Relaxed structures from a DFT study of ring-C6 adsorbed on Ni-terminated δ-Ni2Si(100) (axes b < a < c)

They can include metastable forms and reference structures, such as a clean host or a free molecule. Learned potentials proposed many of the starting structures, and made any amorphous part.

A slab (C6Ni48Si24), relaxed in rev-vdW-DF2 with the first 32 atoms held:
78
Lattice="10.2355 0 0 -0.551 10.2207 0 0 0 22.5" pbc="T T F"
Ni 0.311 1.679 6
Ni 7.85 4.234 6
Ni 5.154 6.789 6
Ni 2.457 9.344 6
Ni 4.737 0.949 6.646
Ni 2.041 3.504 6.646
Ni 9.58 6.059 6.646
Ni 6.883 8.614 6.646
Si 9.008 0.055 6.872
Si 6.311 2.61 6.872
Si 3.615 5.165 6.872
Si 0.918 7.72 6.872
Si 2.542 1.332 7.232
Si -0.155 3.887 7.232
Si 7.384 6.443 7.232
Si 4.687 8.998 7.232
Ni 8.507 2.226 7.459
Ni 5.81 4.782 7.459
Ni 3.114 7.337 7.459
Ni 0.417 9.892 7.459
Ni 6.777 0.401 8.104
Ni 4.081 2.956 8.104
Ni 1.384 5.511 8.104
Ni 8.923 8.067 8.104
Ni 0.762 2.154 8.508
Ni 8.3 4.709 8.508
Ni 5.604 7.264 8.508
Ni 2.907 9.819 8.508
Ni 9.268 0.329 9.154
Ni 6.571 2.884 9.154
Ni 3.874 5.439 9.154
Ni 1.178 7.994 9.154
Si 4.987 1.213 9.31
Si 9.818 6.311 9.313
Si 2.31 3.74 9.424
Si 7.104 8.896 9.424
Si 3.374 7.585 9.746
Si 0.651 10.165 9.746
Si 8.759 2.476 9.784
Si 6.047 5.047 9.784
Ni 2.795 1.567 10.038
Ni 0.095 4.131 9.954
Ni 7.614 6.705 9.954
Ni 4.908 9.263 10.038
Ni 7.22 0.859 10.531
Ni 4.514 3.423 10.531
Ni 1.89 5.866 10.536
Ni 9.249 8.591 10.537
Ni 0.393 1.713 11.033
Ni 7.884 4.269 11.038
Ni 5.183 6.872 11.033
Ni 2.488 9.377 10.962
Ni 4.809 1.024 11.551
Ni 9.53 6.007 11.553
Si 0.831 7.628 11.636
Ni 2.014 3.428 11.723
Ni 6.808 8.583 11.723
Ni 8.56 2.222 12.204
Si 6.349 2.649 12.249
Ni 5.804 4.834 12.204
Si 3.553 5.076 12.211
Ni 3.083 7.288 12.236
Ni 0.37 9.859 12.236
Si 8.371 10.208 12.212
Si -0.137 3.919 12.33
Si 7.415 6.462 12.33
Si 2.738 1.283 12.499
Si 4.627 9.19 12.499
Ni 6.808 0.501 12.918
Ni 4.18 2.993 12.918
Ni 1.344 5.624 13.008
Ni 9.037 8.032 13.008
C 3.093 8.896 13.662
C 1.976 9.955 13.661
C 2.65 7.642 14.075
C 0.748 9.447 14.075
C 1.378 7.146 14.232
C 0.319 8.15 14.231

A slab (C6Ni48Si24), relaxed in rev-vdW-DF2 with the first 32 atoms held:
78
Lattice="10.2355 0 0 -0.551 10.2207 0 0 0 22.5" pbc="T T F"
Ni 0.311 1.679 6
Ni 7.85 4.234 6
Ni 5.154 6.789 6
Ni 2.457 9.344 6
Ni 4.737 0.949 6.646
Ni 2.041 3.504 6.646
Ni 9.58 6.059 6.646
Ni 6.883 8.614 6.646
Si 9.008 0.055 6.872
Si 6.311 2.61 6.872
Si 3.615 5.165 6.872
Si 0.918 7.72 6.872
Si 2.542 1.332 7.232
Si -0.155 3.887 7.232
Si 7.384 6.443 7.232
Si 4.687 8.998 7.232
Ni 8.507 2.226 7.459
Ni 5.81 4.782 7.459
Ni 3.114 7.337 7.459
Ni 0.417 9.892 7.459
Ni 6.777 0.401 8.104
Ni 4.081 2.956 8.104
Ni 1.384 5.511 8.104
Ni 8.923 8.067 8.104
Ni 0.762 2.154 8.508
Ni 8.3 4.709 8.508
Ni 5.604 7.264 8.508
Ni 2.907 9.819 8.508
Ni 9.268 0.329 9.154
Ni 6.571 2.884 9.154
Ni 3.874 5.439 9.154
Ni 1.178 7.994 9.154
Si 2.296 3.773 9.202
Si 5.014 1.216 9.304
Si 9.831 6.35 9.303
Si 7.148 8.894 9.364
Si 8.747 2.467 9.75
Si 6.038 5.019 9.802
Si 3.339 7.577 9.802
Si 0.644 10.145 9.75
Ni 2.795 1.578 9.877
Ni 0.077 4.153 9.876
Ni 7.617 6.696 9.926
Ni 4.928 9.244 9.926
Ni 7.275 0.887 10.611
Ni 4.531 3.368 10.576
Ni 1.771 5.984 10.576
Ni 9.381 8.59 10.611
Ni 0.341 1.711 10.971
Ni 7.845 4.162 11.104
Ni 5.132 6.766 11.096
Ni 2.385 9.335 11.104
Ni 2.082 3.548 11.359
Ni 4.742 0.92 11.516
Ni 9.55 6.063 11.515
Ni 6.816 8.544 11.584
Si 2.564 1.224 12.116
Si 9.97 3.905 12.116
Si 6.311 2.497 12.227
Si 3.546 5.093 12.181
Si 7.336 6.364 12.237
Si 0.805 7.715 12.227
Si 4.612 8.946 12.237
Ni 5.754 4.687 12.317
Ni 3.022 7.276 12.317
Si 8.3 10.11 12.368
Ni 8.613 2.133 12.537
Ni 0.317 9.993 12.537
Ni 6.683 0.317 12.928
Ni 8.843 7.968 12.928
Ni 4.006 2.824 13.033
Ni 1.255 5.431 13.033
C 1.085 1.415 13.657
C 0.005 2.439 13.657
C 2.388 1.919 13.977
C 0.437 3.766 13.978
C 2.711 3.214 14.352
C 1.713 4.16 14.352

A slab (C6Ni48Si24), relaxed in rev-vdW-DF2 with the first 32 atoms held:
78
Lattice="10.2355 0 0 -0.551 10.2207 0 0 0 22.5" pbc="T T F"
Ni 0.311 1.679 6
Ni 7.85 4.234 6
Ni 5.154 6.789 6
Ni 2.457 9.344 6
Ni 4.737 0.949 6.646
Ni 2.041 3.504 6.646
Ni 9.58 6.059 6.646
Ni 6.883 8.614 6.646
Si 9.008 0.055 6.872
Si 6.311 2.61 6.872
Si 3.615 5.165 6.872
Si 0.918 7.72 6.872
Si 2.542 1.332 7.232
Si -0.155 3.887 7.232
Si 7.384 6.443 7.232
Si 4.687 8.998 7.232
Ni 8.507 2.226 7.459
Ni 5.81 4.782 7.459
Ni 3.114 7.337 7.459
Ni 0.417 9.892 7.459
Ni 6.777 0.401 8.104
Ni 4.081 2.956 8.104
Ni 1.384 5.511 8.104
Ni 8.923 8.067 8.104
Ni 0.762 2.154 8.508
Ni 8.3 4.709 8.508
Ni 5.604 7.264 8.508
Ni 2.907 9.819 8.508
Ni 9.268 0.329 9.154
Ni 6.571 2.884 9.154
Ni 3.874 5.439 9.154
Ni 1.178 7.994 9.154
Si 2.306 3.78 9.324
Si 9.845 6.339 9.332
Si 7.145 8.894 9.325
Si 5.008 1.234 9.418
Si 3.366 7.603 9.698
Si 0.668 10.159 9.698
Si 8.75 2.471 9.799
Si 6.042 5.038 9.799
Ni 0.092 4.151 9.92
Ni 7.635 6.703 9.92
Ni 2.782 1.583 9.969
Ni 4.925 9.252 9.969
Ni 7.198 0.865 10.573
Ni 4.52 3.4 10.574
Ni 1.895 6.037 10.595
Ni 9.421 8.605 10.595
Ni 2.349 9.233 10.982
Ni 0.329 1.554 11.101
Ni 7.896 4.282 11.05
Ni 5.028 6.8 11.101
Ni 4.599 0.803 11.638
Ni 1.996 3.58 11.556
Ni 9.576 6.056 11.554
Ni 6.963 8.574 11.556
Si 0.895 7.696 12.143
Si 2.358 1.493 12.232
Ni 8.486 2.205 12.247
Si 6.256 2.552 12.192
Ni 5.79 4.76 12.246
Si 4.859 8.823 12.231
Si -0.174 3.892 12.255
Si 3.551 5.126 12.27
Si 7.39 6.423 12.255
Si 8.421 10.209 12.273
Ni 3.136 7.359 12.829
Ni 0.438 9.916 12.833
Ni 1.337 5.544 12.931
Ni 8.958 8.022 12.932
Ni 6.684 0.382 12.955
Ni 4.066 2.862 12.956
C 4.919 0.08 13.795
C 3.857 1.084 13.796
C 2.517 0.566 13.969
C 3.924 8.933 13.966
C 2.635 8.525 14.236
C 1.63 9.477 14.238

A slab (C6Ni48Si24), relaxed in rev-vdW-DF2 with the first 32 atoms held:
78
Lattice="10.2355 0 0 -0.551 10.2207 0 0 0 22.5" pbc="T T F"
Ni 0.311 1.679 6
Ni 7.85 4.234 6
Ni 5.154 6.789 6
Ni 2.457 9.344 6
Ni 4.737 0.949 6.646
Ni 2.041 3.504 6.646
Ni 9.58 6.059 6.646
Ni 6.883 8.614 6.646
Si 9.008 0.055 6.872
Si 6.311 2.61 6.872
Si 3.615 5.165 6.872
Si 0.918 7.72 6.872
Si 2.542 1.332 7.232
Si -0.155 3.887 7.232
Si 7.384 6.443 7.232
Si 4.687 8.998 7.232
Ni 8.507 2.226 7.459
Ni 5.81 4.782 7.459
Ni 3.114 7.337 7.459
Ni 0.417 9.892 7.459
Ni 6.777 0.401 8.104
Ni 4.081 2.956 8.104
Ni 1.384 5.511 8.104
Ni 8.923 8.067 8.104
Ni 0.762 2.154 8.508
Ni 8.3 4.709 8.508
Ni 5.604 7.264 8.508
Ni 2.907 9.819 8.508
Ni 9.268 0.329 9.154
Ni 6.571 2.884 9.154
Ni 3.874 5.439 9.154
Ni 1.178 7.994 9.154
Si 2.306 3.78 9.325
Si 9.845 6.339 9.332
Si 7.145 8.894 9.324
Si 5.008 1.234 9.418
Si 3.367 7.603 9.698
Si 0.669 10.159 9.698
Si 8.75 2.471 9.799
Si 6.042 5.038 9.799
Ni 0.092 4.151 9.92
Ni 7.635 6.703 9.919
Ni 2.782 1.583 9.968
Ni 4.925 9.252 9.968
Ni 7.197 0.864 10.573
Ni 4.521 3.401 10.573
Ni 1.894 6.038 10.595
Ni 9.421 8.605 10.595
Ni 2.349 9.229 10.983
Ni 0.329 1.554 11.101
Ni 7.895 4.282 11.05
Ni 5.028 6.799 11.101
Ni 4.598 0.801 11.639
Ni 1.996 3.58 11.556
Ni 9.576 6.056 11.554
Ni 6.961 8.573 11.555
Si 0.895 7.696 12.144
Si 2.358 1.493 12.23
Ni 8.486 2.205 12.247
Si 6.256 2.551 12.192
Ni 5.79 4.759 12.247
Si 4.857 8.823 12.23
Si -0.174 3.892 12.255
Si 3.55 5.126 12.272
Si 7.389 6.423 12.255
Si 8.42 10.209 12.272
Ni 3.138 7.359 12.833
Ni 0.438 9.916 12.831
Ni 1.338 5.544 12.931
Ni 8.957 8.022 12.931
Ni 6.684 0.38 12.955
Ni 4.066 2.862 12.954
C 4.918 0.078 13.795
C 3.858 1.083 13.794
C 2.517 0.567 13.967
C 3.922 8.932 13.967
C 2.633 8.525 14.239
C 1.629 9.478 14.237

A slab (C6Ni48Si24), relaxed in rev-vdW-DF2 with the first 32 atoms held:
78
Lattice="10.2355 0 0 -0.551 10.2207 0 0 0 22.5" pbc="T T F"
Ni 0.311 1.679 6
Ni 7.85 4.234 6
Ni 5.154 6.789 6
Ni 2.457 9.344 6
Ni 4.737 0.949 6.646
Ni 2.041 3.504 6.646
Ni 9.58 6.059 6.646
Ni 6.883 8.614 6.646
Si 9.008 0.055 6.872
Si 6.311 2.61 6.872
Si 3.615 5.165 6.872
Si 0.918 7.72 6.872
Si 2.542 1.332 7.232
Si -0.155 3.887 7.232
Si 7.384 6.443 7.232
Si 4.687 8.998 7.232
Ni 8.507 2.226 7.459
Ni 5.81 4.782 7.459
Ni 3.114 7.337 7.459
Ni 0.417 9.892 7.459
Ni 6.777 0.401 8.104
Ni 4.081 2.956 8.104
Ni 1.384 5.511 8.104
Ni 8.923 8.067 8.104
Ni 0.762 2.154 8.508
Ni 8.3 4.709 8.508
Ni 5.604 7.264 8.508
Ni 2.907 9.819 8.508
Ni 9.268 0.329 9.154
Ni 6.571 2.884 9.154
Ni 3.874 5.439 9.154
Ni 1.178 7.994 9.154
Si 5.008 1.206 9.323
Si 9.822 6.343 9.322
Si 2.284 3.76 9.361
Si 7.141 8.887 9.356
Si 6.063 5.041 9.71
Si 3.358 7.602 9.711
Si 8.749 2.478 9.802
Si 0.655 10.147 9.802
Ni 2.799 1.593 9.929
Ni 0.091 4.158 9.927
Ni 7.614 6.689 9.945
Ni 4.92 9.24 9.945
Ni 7.225 0.816 10.53
Ni 9.312 8.537 10.53
Ni 4.633 3.354 10.635
Ni 1.75 6.083 10.635
Ni 5.169 6.805 11.017
Ni 0.431 1.804 11.07
Ni 7.712 4.235 11.121
Ni 2.465 9.207 11.12
Ni 4.694 0.867 11.544
Si 3.667 5.222 11.532
Ni 9.499 6.011 11.543
Ni 2.108 3.577 11.642
Ni 6.83 8.559 11.589
Si 2.532 1.261 12.234
Ni 8.52 2.147 12.214
Si 6.291 2.49 12.157
Si 10.01 3.874 12.232
Si 0.798 7.693 12.155
Ni 0.337 9.901 12.216
Si 7.322 6.393 12.285
Si 4.641 8.935 12.285
Si 8.34 10.152 12.312
Ni 5.727 4.757 12.654
Ni 3.092 7.252 12.65
Ni 6.702 0.339 12.892
Ni 8.864 7.988 12.892
Ni 4.107 2.695 13.097
Ni 1.119 5.524 13.097
C 4.901 5.532 14.212
C 3.907 6.474 14.211
C 4.57 4.194 14.287
C 2.59 6.069 14.287
C 3.238 3.781 14.386
C 2.252 4.715 14.388
